Relaxed structures from a DFT study of these cases:
- a 2-atom Co cluster on monolayer h-BN
- a single Co adatom on monolayer h-BN
- a 3-atom Co cluster on monolayer h-BN
- a 4-atom Co cluster on monolayer h-BN
- a 5-atom Co cluster on monolayer h-BN
- a 6-atom Co cluster on monolayer h-BN

They can include metastable forms and reference structures, such as a clean host or a free molecule. Learned potentials proposed many of the starting structures, and made any amorphous part.

A slab (B25Co5N25, net moment 9 μB), relaxed in r2SCAN+rVV10:
55
Lattice="12.4975 0 0 6.2488 10.8232 0 0 0 18.5" pbc="T T F"
B 0 -0.001 1.946
B 12.498 4.331 1.939
N 11.252 5.053 1.938
N 13.744 5.053 1.937
B 11.25 6.496 1.918
B 13.745 6.496 1.918
N 10.001 7.218 1.92
N 12.497 7.216 1.899
N 14.994 7.218 1.92
B 7.5 8.662 1.942
B 10 8.659 1.917
B 12.498 8.658 1.907
B 14.995 8.659 1.917
B 17.495 8.662 1.942
N 6.249 9.38 1.937
N 8.748 9.38 1.933
N 11.247 9.378 1.914
N 13.748 9.378 1.914
N 16.247 9.38 1.932
N 1.249 0.721 1.957
N 3.746 0.716 2.007
N 6.249 0.703 2.041
N 8.751 0.716 2.007
N 11.249 0.721 1.958
B 11.253 2.164 1.971
B 13.742 2.164 1.971
N 2.491 2.887 2.016
N 10.007 2.887 2.017
N 12.498 2.887 1.952
B 10.005 4.336 2.01
B 14.99 4.336 2.009
B 6.249 6.512 1.987
B 8.757 6.495 1.984
B 16.238 6.495 1.983
N 4.995 7.219 1.968
N 7.503 7.219 1.969
B 8.746 10.82 1.962
B 11.253 10.817 1.986
B 13.742 10.817 1.986
B 16.249 10.82 1.962
B 3.725 2.152 2.07
B 8.772 2.152 2.071
N 3.731 5.06 2.069
N 6.249 5.068 2.087
N 8.766 5.06 2.07
N 4.975 2.875 2.224
N 7.522 2.875 2.226
B 6.249 2.128 2.336
B 4.979 4.348 2.276
B 7.519 4.348 2.278
Co 6.248 4.937 4.137
Co 5.111 2.845 4.248
Co 7.384 2.848 4.25
Co 6.249 1.516 5.737
Co 6.246 3.792 6.117

A slab (B25Co5N25, net moment 11 μB), relaxed in r2SCAN+rVV10:
55
Lattice="12.4975 0 0 6.2488 10.8232 0 0 0 18.5" pbc="T T F"
N 6.258 0.723 1.994
N 8.749 0.722 1.986
N 11.241 0.723 2.015
B 6.252 2.169 1.99
B 8.748 2.165 1.98
B 11.244 2.167 2
B 13.745 2.182 2.036
N 2.498 2.89 1.961
N 5.003 2.891 1.994
N 7.5 2.887 1.971
N 9.997 2.887 1.98
N 12.494 2.889 1.995
B 5.001 4.333 1.976
B 7.499 4.33 1.968
B 9.997 4.331 1.97
B 12.496 4.334 1.974
B 14.997 4.333 1.96
N 3.749 5.051 1.967
N 6.25 5.052 1.965
N 8.748 5.05 1.962
N 11.247 5.052 1.966
N 13.746 5.052 1.962
B 3.749 6.493 1.979
B 6.249 6.494 1.974
B 8.748 6.493 1.965
B 11.248 6.494 1.969
B 13.748 6.494 1.974
N 4.998 7.215 1.986
N 7.498 7.213 1.97
N 9.998 7.213 1.964
N 12.498 7.214 1.978
N 14.997 7.215 1.981
B 4.997 8.655 2.01
B 7.501 8.653 2.006
B 9.994 8.652 2
B 12.5 8.655 1.999
B 14.997 8.656 1.994
N 6.247 9.377 2.033
N 8.747 9.369 2.018
N 11.249 9.376 2.016
N 13.748 9.379 1.995
N 16.246 9.379 2.005
B 11.271 10.814 2.046
B 13.753 10.821 1.992
B 16.242 10.821 2.002
N 1.233 0.726 2.118
N 3.765 0.725 2.121
B 3.752 2.186 2.061
B 18.728 10.816 2.052
B 8.747 10.804 2.224
Co 3.787 0.568 4.175
Co 1.457 0.653 4.246
Co 2.587 2.066 5.606
Co 8.935 10.561 5.997
Co 4.629 1.108 6.187

A slab (B25Co5N25, net moment 11 μB), relaxed in PBEsol:
55
Lattice="12.5185 0 0 6.2592 10.8413 0 0 0 18.5311" pbc="T T F"
B -0.001 0 1.938
B 10.016 0 1.938
N 1.25 0.724 1.946
N 11.266 0.723 1.929
B 1.252 2.168 1.945
B 11.267 2.167 1.946
N 12.519 2.89 1.941
B 3.756 6.504 1.944
N 5.006 7.227 1.948
N 15.024 7.228 1.941
B 5.008 8.673 1.938
N 6.257 9.396 1.943
N 16.275 9.396 1.93
B 2.496 -0.001 2.017
B 7.516 0.002 1.991
N 3.753 0.726 2.04
N 6.265 0.729 2.011
N 8.764 0.724 1.957
B 3.753 2.172 1.994
B 6.261 2.174 1.992
B 8.764 2.168 1.97
N 2.503 2.891 1.958
N 5.007 2.892 1.987
N 7.512 2.891 1.98
N 10.015 2.89 1.97
B 2.504 4.336 1.951
B 5.006 4.338 1.974
B 7.507 4.334 2.002
B 10.016 4.332 2.019
B 12.522 4.332 1.971
N 3.756 5.059 1.951
N 6.258 5.059 1.99
N 8.76 5.053 2.041
N 11.269 5.053 2.026
N 13.771 5.058 1.953
B 6.255 6.505 1.992
B 13.774 6.503 1.961
N 7.506 7.228 2.044
N 12.524 7.224 2.01
B 7.507 8.678 2.019
B 15.027 8.672 1.954
N 13.776 9.397 1.998
B 5.011 0.023 2.072
B 8.739 6.489 2.125
B 11.287 6.489 2.131
B 12.538 8.666 2.086
N 8.749 9.402 2.071
N 10.011 7.211 2.244
N 11.28 9.41 2.163
B 9.994 8.692 2.327
Co 10.046 7.259 4.248
Co 11.11 9.338 4.201
Co 11.561 7.825 5.772
Co 9.646 8.874 5.922
Co 9.449 6.703 6.219

A slab (B25Co5N25, net moment 11 μB), relaxed in rev-vdW-DF2:
55
Lattice="12.5465 0 0 6.2732 10.8656 0 0 0 18.5725" pbc="T T F"
B 7.523 8.691 1.918
B 12.55 8.695 1.915
N 6.271 9.417 1.937
N 8.774 9.415 1.868
N 11.298 9.418 1.863
N 13.802 9.417 1.938
B 7.532 0 1.974
B 10.037 0 1.98
B 12.542 0 1.964
N 1.249 0.727 1.985
N 6.278 0.726 1.997
N 8.784 0.725 1.994
N 11.29 0.726 1.983
B 6.276 2.173 2.046
B 8.783 2.172 2.035
B 11.291 2.172 2.022
B 13.798 2.172 2.031
N 10.037 2.899 2.046
N 12.547 2.897 2.031
B 2.51 4.348 2.046
B 12.55 4.344 2.039
N 3.764 5.071 2.035
N 6.273 5.071 2.043
N 13.802 5.071 2.026
B 3.764 6.52 1.998
B 6.27 6.519 1.996
B 11.309 6.511 2.042
B 13.806 6.519 1.987
N 5.018 7.243 1.977
N 7.524 7.242 1.963
N 12.55 7.243 1.957
N 15.057 7.243 1.973
B 10.036 8.712 1.988
B 15.057 8.693 1.96
B 17.564 8.692 1.962
N 16.31 9.417 1.965
B 8.766 10.855 2.03
B 11.308 10.857 2.008
N 3.766 0.723 2.113
B 3.765 2.186 2.083
N 2.509 2.898 2.064
N 5.02 2.898 2.069
N 7.528 2.897 2.054
B 5.019 4.349 2.053
B 7.525 4.345 2.063
B 10.037 4.345 2.068
N 8.781 5.07 2.077
N 11.294 5.069 2.052
B 8.765 6.514 2.068
N 10.04 7.245 2.109
Co 10.15 7.684 4.186
Co 3.614 0.278 4.258
Co 8.59 9.519 5.043
Co 10.882 9.43 5.28
Co 9.284 7.787 6.153

A slab (B25Co5N25, net moment 9 μB), relaxed in PBEsol:
55
Lattice="12.5185 0 0 6.2592 10.8413 0 0 0 18.5311" pbc="T T F"
N 11.27 5.062 1.946
N 13.766 5.062 1.946
B 11.269 6.507 1.918
B 13.768 6.507 1.918
N 10.018 7.23 1.918
N 12.518 7.228 1.894
N 15.019 7.23 1.918
B 7.512 8.677 1.943
B 10.016 8.673 1.914
B 12.518 8.672 1.898
B 15.021 8.673 1.913
B 17.524 8.677 1.942
N 6.259 9.396 1.941
N 8.763 9.395 1.933
N 11.266 9.393 1.906
N 13.771 9.393 1.906
N 16.274 9.395 1.933
B 0 -0.001 1.958
N 1.251 0.722 1.974
N 3.751 0.714 2.021
N 6.259 0.703 2.035
N 8.767 0.714 2.02
N 11.268 0.722 1.974
B 11.273 2.167 1.99
B 13.764 2.167 1.991
N 2.491 2.893 2.038
N 10.027 2.893 2.037
N 12.518 2.892 1.97
B 10.023 4.343 2.019
B 12.518 4.338 1.951
B 15.014 4.343 2.019
B 6.259 6.527 2
B 8.771 6.508 1.982
B 16.266 6.508 1.982
N 5.003 7.232 1.968
N 7.515 7.232 1.968
B 8.76 10.837 1.973
B 11.27 10.834 1.983
B 13.767 10.834 1.983
B 16.277 10.837 1.972
B 3.727 2.155 2.094
B 8.791 2.155 2.093
N 3.738 5.069 2.069
N 6.259 5.078 2.097
N 8.78 5.069 2.069
N 4.982 2.881 2.201
N 7.536 2.881 2.202
B 6.259 2.133 2.323
B 4.986 4.356 2.263
B 7.532 4.356 2.263
Co 6.259 4.76 4.11
Co 5.106 2.777 4.18
Co 7.407 2.776 4.182
Co 6.269 1.575 5.681
Co 6.248 3.684 6.047

A slab (B25Co5N25, net moment 9 μB), relaxed in rev-vdW-DF2:
55
Lattice="12.5465 0 0 6.2732 10.8656 0 0 0 18.5725" pbc="T T F"
B 11.294 6.521 1.932
B 13.799 6.521 1.937
N 10.041 7.246 1.926
N 12.547 7.244 1.915
N 15.053 7.246 1.936
B 7.529 8.695 1.946
B 10.038 8.693 1.921
B 12.547 8.692 1.917
B 15.055 8.693 1.934
N 8.783 9.416 1.935
N 11.292 9.415 1.916
N 13.802 9.415 1.927
B 0 -0.001 1.966
N 1.253 0.724 1.976
N 3.76 0.717 2.004
N 6.273 0.708 2.033
N 8.786 0.718 2.028
N 11.293 0.724 1.984
B 11.297 2.172 1.996
B 13.796 2.172 1.993
N 2.499 2.898 2.035
N 10.046 2.899 2.036
N 12.546 2.898 1.978
B 12.547 4.347 1.963
B 10.044 4.353 2.019
B 15.049 4.351 2.022
N 11.295 5.073 1.957
N 13.798 5.072 1.96
B 6.275 6.539 1.992
B 8.79 6.522 1.979
B 16.303 6.522 1.987
N 5.015 7.248 1.973
N 7.533 7.248 1.964
B 17.564 8.695 1.955
N 6.273 9.417 1.95
N 16.311 9.417 1.95
B 8.78 10.862 1.968
B 11.294 10.859 1.979
B 13.798 10.859 1.992
B 16.313 10.862 1.984
B 3.738 2.159 2.086
B 8.807 2.161 2.096
N 3.749 5.079 2.063
N 6.274 5.087 2.073
N 8.797 5.08 2.059
N 4.995 2.887 2.212
N 7.55 2.889 2.234
B 5.002 4.366 2.245
B 7.546 4.368 2.249
B 6.271 2.139 2.304
Co 6.245 4.851 4.138
Co 5.164 2.795 4.241
Co 7.459 2.813 4.274
Co 6.065 1.559 5.778
Co 6.459 3.714 6.064

A slab (B25Co6N25, net moment 14 μB), relaxed in r2SCAN+rVV10:
56
Lattice="12.4975 0 0 6.2488 10.8232 0 0 0 18.5" pbc="T T F"
N 3.749 0.722 1.932
B 3.749 2.165 1.935
N 2.5 2.886 1.936
N 4.998 2.887 1.936
B 2.5 4.329 1.935
B 4.999 4.329 1.936
B 12.498 4.332 1.949
N 3.749 5.05 1.936
N 6.249 5.051 1.935
N 8.748 5.051 1.946
N 11.248 5.051 1.944
N 13.747 5.05 1.932
B 8.749 6.494 1.94
B 11.247 6.494 1.942
N 7.499 7.215 1.946
N 9.998 7.216 1.936
B 9.998 8.658 1.942
N 8.749 9.38 1.944
B 8.751 10.822 1.948
B 4.996 -0.001 1.952
N 1.253 0.723 1.98
N 6.245 0.723 1.981
B 1.253 2.166 1.969
B 6.245 2.167 1.968
N 7.496 2.889 1.982
N 9.999 2.888 2.022
N 12.5 2.888 1.98
B 7.498 4.332 1.951
B 9.998 4.33 1.966
B 3.75 6.49 1.968
B 6.251 6.492 1.951
B 13.745 6.492 1.952
N 5 7.211 1.981
N 12.498 7.215 1.952
N 14.996 7.211 1.98
B 7.5 8.658 1.966
B 12.496 8.658 1.979
N 6.251 9.38 2.021
N 11.248 9.38 1.952
N 13.746 9.38 2.044
B 7.485 0 2.078
B 8.744 2.176 2.076
B 11.253 2.176 2.076
B 5.007 8.649 2.075
B 14.99 8.647 2.078
B 6.261 10.822 2.075
N 8.726 0.735 2.227
N 11.268 0.733 2.239
N 16.247 9.354 2.227
B 16.243 10.821 2.502
Co 8.802 0.723 4.424
Co 11.131 0.654 4.44
Co 16.274 9.429 4.421
Co 15.051 10.133 6.233
Co 9.959 1.319 6.309
Co 17.37 10.128 6.307

A slab (B25Co6N25, net moment 14 μB), relaxed in r2SCAN+rVV10:
56
Lattice="12.4975 0 0 6.2488 10.8232 0 0 0 18.5" pbc="T T F"
N 1.248 0.722 1.949
N 2.499 2.888 1.949
B 0 0 1.966
B 2.498 0.005 1.973
B 10.002 -0.001 1.981
N 3.742 0.726 1.964
N 8.752 0.723 2.004
N 11.248 0.722 1.969
B 1.25 2.165 1.951
B 3.744 2.164 1.972
B 6.252 2.181 2.049
B 8.752 2.167 2.009
B 11.249 2.164 1.975
N 4.998 2.888 2.013
N 7.503 2.891 2.017
N 9.999 2.887 1.991
N 12.498 2.886 1.962
B 2.499 4.329 1.966
B 4.998 4.332 2.002
B 7.499 4.334 2.01
B 9.998 4.329 1.996
B 12.498 4.328 1.975
N 11.248 5.049 1.99
N 3.749 5.051 1.979
N 6.248 5.051 2.007
N 8.748 5.051 2.002
N 13.747 5.05 1.969
B 3.749 6.494 1.979
B 6.247 6.494 2.002
B 8.745 6.492 2.01
B 11.248 6.489 2.008
B 13.75 6.491 1.98
N 4.999 7.215 1.986
N 7.497 7.215 2.008
N 9.996 7.21 2.017
N 12.498 7.212 2.001
N 14.997 7.215 1.97
B 4.999 8.658 1.979
B 7.496 8.658 2.003
B 12.509 8.65 2.043
B 15 8.657 1.965
N 6.248 9.38 1.98
N 8.746 9.381 2.016
N 13.751 9.378 1.97
N 16.248 9.38 1.97
B 13.761 10.817 2.044
N 6.258 0.73 2.119
B 9.984 8.648 2.05
N 11.245 9.367 2.12
B 4.982 0.01 2.188
Co 6.055 0.719 4.319
Co 11.154 9.547 4.322
Co 13.17 9.714 5.471
Co 4.236 0.441 5.69
Co 6.23 0.606 6.76
Co 11.339 9.454 6.761

A slab (B25Co6N25, net moment 12 μB), relaxed in r2SCAN+rVV10:
56
Lattice="12.4975 0 0 6.2488 10.8232 0 0 0 18.5" pbc="T T F"
N 8.752 0.723 1.945
N 11.245 0.723 1.945
B 8.75 2.166 1.938
B 11.246 2.166 1.937
N 7.501 2.888 1.945
N 9.998 2.886 1.927
N 12.495 2.888 1.944
B 9.998 4.327 1.937
N 8.748 5.047 1.945
N 11.248 5.047 1.944
B 7.505 0.005 1.987
B 9.998 0 1.953
B 12.491 0.005 1.987
N 1.236 0.729 2.014
N 6.262 0.729 2.016
B 3.749 2.189 2.032
B 6.256 2.167 1.986
B 13.74 2.167 1.985
N 2.494 2.892 2.001
N 5.004 2.892 2.002
B 5 4.334 1.99
B 7.499 4.329 1.953
B 12.497 4.329 1.952
B 14.995 4.334 1.989
N 3.749 5.052 1.992
N 6.249 5.05 1.974
N 13.747 5.051 1.973
B 3.749 6.494 1.992
B 6.246 6.49 1.991
B 8.749 6.486 1.987
B 11.246 6.486 1.986
B 13.75 6.49 1.99
N 4.999 7.215 1.993
N 7.496 7.208 2.004
N 9.998 7.2 2.015
N 12.5 7.208 2.002
N 14.998 7.215 1.992
B 7.477 8.646 2.035
B 12.519 8.646 2.034
B 15.001 8.658 1.991
B 17.492 8.658 1.991
N 6.241 9.382 2.004
N 13.755 9.382 2.003
N 16.247 9.38 1.974
N 3.749 0.74 2.088
N 8.732 9.371 2.091
N 11.264 9.371 2.09
B 2.48 0.011 2.185
B 5.018 0.011 2.186
B 9.998 8.636 2.185
Co 3.749 0.708 4.155
Co 8.764 9.393 4.16
Co 11.233 9.392 4.159
Co 9.999 8.765 5.95
Co 8.835 10.781 5.946
Co 11.163 10.781 5.945

A slab (B25Co6N25, net moment 12 μB), relaxed in PBEsol:
56
Lattice="12.5185 0 0 6.2592 10.8413 0 0 0 18.5311" pbc="T T F"
B 10.015 0 1.942
N 8.766 0.724 1.934
N 11.263 0.724 1.934
B 8.764 2.169 1.922
B 11.265 2.169 1.922
N 7.514 2.893 1.934
N 10.015 2.891 1.908
N 12.516 2.893 1.934
B 7.511 4.336 1.943
B 10.015 4.335 1.922
B 12.518 4.336 1.942
N 8.763 5.056 1.934
N 11.267 5.056 1.934
B 7.518 0.004 1.988
B 12.511 0.004 1.988
N 1.238 0.731 2.022
N 6.273 0.731 2.022
B 6.266 2.172 1.987
B 13.763 2.173 1.987
N 2.498 2.898 2.012
N 5.013 2.898 2.012
B 5.009 4.341 1.99
B 15.021 4.341 1.99
N 3.756 5.06 1.993
N 6.259 5.059 1.967
N 13.77 5.059 1.967
B 3.756 6.505 1.992
B 6.256 6.501 1.99
B 8.763 6.496 1.988
B 11.267 6.497 1.988
B 13.774 6.501 1.99
N 5.006 7.227 1.994
N 7.508 7.219 2.012
N 10.015 7.211 2.023
N 12.521 7.219 2.012
N 15.023 7.227 1.993
B 15.027 8.672 1.99
B 17.521 8.672 1.99
N 6.25 9.397 2.012
N 13.779 9.397 2.012
N 16.274 9.396 1.967
N 3.756 0.743 2.12
B 3.756 2.195 2.061
B 7.488 8.66 2.061
B 12.541 8.66 2.061
N 8.746 9.386 2.123
N 11.284 9.386 2.123
B 2.48 0.014 2.211
B 5.031 0.014 2.211
B 10.015 8.646 2.211
Co 3.756 0.617 4.156
Co 8.859 9.453 4.16
Co 11.172 9.452 4.159
Co 10.016 8.828 5.998
Co 8.896 10.77 5.995
Co 11.135 10.769 5.994

A slab (B25Co6N25, net moment 12 μB), relaxed in rev-vdW-DF2:
56
Lattice="12.5465 0 0 6.2732 10.8656 0 0 0 18.5725" pbc="T T F"
N 8.785 0.726 1.949
N 11.289 0.726 1.949
B 8.784 2.174 1.942
B 11.29 2.174 1.942
N 7.53 2.899 1.949
N 10.037 2.897 1.932
N 12.544 2.899 1.949
B 10.037 4.345 1.942
N 8.782 5.067 1.95
N 11.292 5.067 1.949
B 7.535 0.004 1.99
B 10.037 0 1.958
B 12.54 0.004 1.989
N 1.243 0.731 2.013
N 6.285 0.731 2.014
B 6.279 2.177 1.989
B 13.795 2.177 1.989
N 2.504 2.904 2.01
N 5.024 2.903 2.011
B 7.528 4.346 1.958
B 12.546 4.346 1.958
B 5.02 4.351 1.998
B 15.054 4.351 1.998
N 3.764 5.072 2.003
N 6.273 5.071 1.98
N 13.801 5.071 1.979
B 3.764 6.519 2.004
B 6.27 6.516 1.998
B 8.782 6.512 1.99
B 11.292 6.512 1.99
B 13.804 6.516 1.998
N 5.018 7.243 2.004
N 7.525 7.236 2.012
N 10.037 7.23 2.014
N 12.549 7.236 2.011
N 15.057 7.243 2.003
B 15.06 8.691 1.998
B 17.561 8.691 1.998
N 6.266 9.418 2.011
N 13.809 9.418 2.011
N 16.31 9.417 1.98
N 3.764 0.742 2.117
B 3.764 2.198 2.055
B 7.506 8.68 2.055
B 12.568 8.68 2.055
N 8.767 9.408 2.12
N 11.308 9.408 2.119
B 2.488 0.012 2.184
B 5.04 0.012 2.185
B 10.037 8.667 2.185
Co 3.764 0.632 4.197
Co 8.867 9.467 4.201
Co 11.209 9.467 4.2
Co 10.038 8.835 6.049
Co 8.904 10.8 6.046
Co 11.171 10.8 6.046
